Relaxed point defects in BiAlS3 (Ama2)

Each is one defect in a periodic cell, named by the atoms that it adds and removes. Nearby atoms may have rearranged, and its site needn't be the most stable one. Unless it was free, the lattice is the bulk crystal's, which may come from another functional.

One S vacancy (Al12Bi12S35), relaxed in HSE06+D3(BJ):
59
Lattice="3.8417 -10.3965 3.0455 -11.525 0 0 0 0 -12.1822" pbc="T T T"
S -6.822 -1.527 -11.064
S -10.669 -1.674 -11.03
S -2.955 -1.64 -10.998
Bi -2.812 -6.953 -9.278
Bi 1.018 -6.951 -9.282
Bi -6.661 -6.899 -9.191
Al -10.625 -2.222 -8.885
Al -2.959 -2.242 -8.867
Al -6.775 -0.971 -8.92
S -4.818 -8.492 -8.084
S -0.842 -8.506 -8.064
S 2.985 -8.474 -8.051
S -3.065 -4.334 -8.135
S 1.02 -4.31 -8.146
S -1.035 -1.396 -7.921
S -8.764 -1.284 -7.876
S -4.841 -1.381 -7.835
Bi -5.199 -3.564 -6.365
Bi -8.413 -3.487 -6.383
Bi -1.03 -3.352 -6.116
Al -4.793 -8.103 -5.923
Al -0.855 -8.105 -5.917
Al 2.951 -8.052 -5.895
S -2.837 -9.115 -5.203
S -4.622 -6.083 -4.99
S -8.563 -6.009 -4.984
S 1.043 -8.954 -4.948
S -6.683 -8.942 -4.933
S -0.935 -6.095 -4.927
S -10.653 -2.017 -4.93
S -2.946 -2.044 -4.943
S -6.774 -1.936 -4.913
Bi -6.667 -6.963 -3.144
Bi 1.018 -6.993 -3.142
Bi -2.838 -6.776 -3.011
Al -2.934 -2.374 -2.801
Al -6.809 -2.336 -2.759
Al 0.852 -2.339 -2.78
S -0.93 -8.452 -1.968
S 2.988 -8.49 -1.945
S -4.731 -8.445 -1.933
S -8.747 -1.383 -1.895
S -4.85 -1.414 -1.879
S -1.063 -1.43 -1.816
S -2.985 -4.376 -1.738
S -6.803 -4.313 -1.723
S 0.884 -4.326 -1.71
Bi -8.755 -3.258 -0.021
Bi -1.032 -3.249 0.07
Bi -4.927 -3.134 0.109
Al -0.896 -8.108 0.212
Al -4.725 -8.04 0.235
Al 2.942 -8.013 0.208
S -2.825 -8.987 1.109
S 1.045 -8.963 1.088
S -0.893 -6.054 1.125
S -8.563 -5.973 1.12
S -4.685 -5.996 1.147
S -6.67 -8.847 1.209
